Relaxed surfaces of Ba4Sn3O10 (I4/mmm)

Miller indices refer to the conventional cell with roughly a = 4.1 Å, c = 29.9 Å. A slab's termination, or an adsorbate's site, needn't be the most stable one. Unless it was free, the lattice is the bulk crystal's, which may come from another functional.

A (001) slab (4 Ba, 10 O and 3 Sn atoms), relaxed in r2SCAN:
17
Lattice="4.1431 0 0 0 4.1431 0 0 0 28.1967" pbc="T T F"
O 0 0 7.919
Ba 2.072 2.072 8.052
Sn 0 0 9.953
O 2.072 0 9.981
O 0 2.072 9.981
O 0 0 12.035
Ba 2.072 2.072 12.055
Sn 0 0 14.098
O 2.072 0 14.098
O 0 2.072 14.098
Ba 2.072 2.072 16.142
O 0 0 16.162
Sn 0 0 18.243
O 2.072 0 18.216
O 0 2.072 18.216
Ba 2.072 2.072 20.145
O 0 0 20.278
